Relaxed point defects in Hg3CdTe4 (P-43m)

Each is one defect in a periodic cell, named by the atoms that it adds and removes. Nearby atoms may have rearranged, and its site needn't be the most stable one. Unless it was free, the lattice is the bulk crystal's, which may come from another functional.

One interstitial I atom (Cd8Hg24ITe32), relaxed in r2SCAN+rVV10 with the lattice free:
65
Lattice="13.0934 -0.0418 0.0455 -0.0417 13.3181 -0.0785 0.0457 -0.0781 13.0006" pbc="T T T"
Cd 6.533 6.547 0.019
Cd -0.008 13.201 0.008
Cd 6.532 13.257 0.001
Hg 3.181 9.902 0.141
Hg 9.704 3.351 0.151
Hg 9.713 10.002 0.198
Hg 3.736 2.91 0.559
Te 1.458 8.135 1.458
Te 11.538 4.922 1.601
Te 4.91 11.59 1.624
Te 8.136 1.632 1.746
Te 8.107 8.25 1.689
Te 11.454 11.597 1.731
Te 1.632 1.56 1.751
Te 5.097 4.95 1.88
Hg 3.222 6.728 3.126
Hg 0.114 9.926 3.132
Hg 9.922 6.665 3.169
Hg 3.419 -0.011 3.341
Hg 9.85 0.025 3.317
Hg 0.083 3.402 3.279
Hg 6.521 9.971 3.331
Hg 6.696 3.287 3.586
Te 11.441 8.377 4.825
Te 1.7 11.574 4.779
Te 11.576 1.6 4.933
Te 1.663 5.048 4.905
Te 4.895 8.238 4.868
Te 8.167 11.674 4.865
Te 4.896 1.681 5.048
Te 8.429 4.967 4.998
Cd 6.543 6.513 6.422
Cd 13.024 6.691 6.406
Cd 13.07 13.102 6.395
Hg 3.272 9.946 6.47
Hg 9.716 9.917 6.465
Cd 6.56 -0.029 6.566
Hg 9.817 3.001 6.589
Hg 3.106 3.355 6.629
Te 11.149 5.254 7.99
Te 1.741 1.354 8.102
Te 4.942 4.915 8.144
Te 1.591 8.342 8.071
Te 7.976 8.367 8.054
Te 11.457 11.508 8.072
Te 4.939 11.576 8.095
Te 8.151 1.569 8.291
Hg 3.64 7.033 9.433
Hg 9.79 13.114 9.641
Te 0.193 5.186 9.765
Hg 9.671 7.014 9.777
Hg 13.094 9.968 9.807
Hg 3.358 13.153 9.802
Hg 6.589 3.401 9.9
Hg 6.517 10.04 9.851
Hg 13.096 2.404 9.976
Te 5.052 1.54 11.432
Te 8.333 4.992 11.394
Te 1.708 11.534 11.409
Te 8.242 11.552 11.433
Te 5.02 8.306 11.484
Te 11.419 8.386 11.459
Te 11.302 1.302 11.668
I 2.575 5.148 11.935
Cd 12.961 6.279 12.588
